NaPoSeS (P2/c)

This crystal was built from NaPoSe2 (I41/amd; itself a constructed crystal) by making a 2 + 2 superlattice of Se and S (110) planes (on the ordered crystal's own axes).

r2SCAN: meta-GGA DFT (VASP), gave the structure
PBEsol: plane-wave DFT (VASP), relaxed for itself
PET-MAD-S 1.6: machine-learned potential, relaxed for itself

Computing times, on virtual CPUs of a shared Intel Xeon server
Method | k-points | One run
r2SCAN (VASP) | 5×5×4 | 3.3 min on 12 CPUs
PBEsol (VASP) | 5×5×4 | 2.5 min on 8 CPUs
mTASK (VASP) | 5×5×4 | 3.2 min on 8 CPUs
MS2 (VASP) | 5×5×4 | 4.3 min on 8 CPUs
HSE06 (VASP) | 6×6×4 | 67 min on 16 CPUs
PET-MAD-S 1.6 | n/a | under 1 s on 1 CPU
One run is the wall time to compute the 16-atom cell from scratch, at fixed geometry with those k-points, plus any analysis of its bands, orbitals and charges, which differs between methods. HSE06 (VASP) takes its exact exchange from every second k-point along each axis.

In a related crystal, the density of states within 0.4 eV of E_F still moved on a denser k-mesh. The formation energy's elemental references include the S8 molecule. Spin-orbit coupling splits the 6p bands of Po by 2 eV or more, so the gaps, masses and densities of states of a method without it are rough. The density of states is a broadened average over interpolated bands, and can be 20% or more from the value at the Fermi level itself.

The crystal is monoclinic (P2/c). Its primitive cell in POSCAR format:
NaPoSeS
1.0
2.3159 -6.7821 0
-7.1714 -0.0339 0
0 0 -8.3385
Na S Se Po
4 4 4 4
Direct
0 0.5 0.7608
0.5 0 0.2387
0.5 0.5 0.9892
0 0 0.5113
0.764 0.2373 0.9982
0.736 0.7627 0.7518
0.264 0.2373 0.7518
0.236 0.7627 0.9982
0.2553 0.7431 0.5009
0.2447 0.2569 0.2491
0.7553 0.7431 0.2491
0.7447 0.2569 0.5009
0 0 0.9944
0.5 0.5 0.5065
0.5 0 0.7556
0 0.5 0.2435

At 0 K, PET-MAD-S 1.6 finds no imaginary vibration at the zone centre.

Formation energy (eV/atom): r2SCAN gives −0.606, PBEsol gives −0.530, PET-MAD-S 1.6 gives −0.622
Volume per atom (Å³): r2SCAN gives 25.39, PBEsol gives 24.92, PET-MAD-S 1.6 gives 25.47
Bulk modulus (GPa): PET-MAD-S 1.6 gives 44
Density of states within 0.4 eV of E_F (states/eV per atom): r2SCAN gives 0.22, PBEsol gives 0.24

It has no band gap in r2SCAN. It has none in HSE06 either.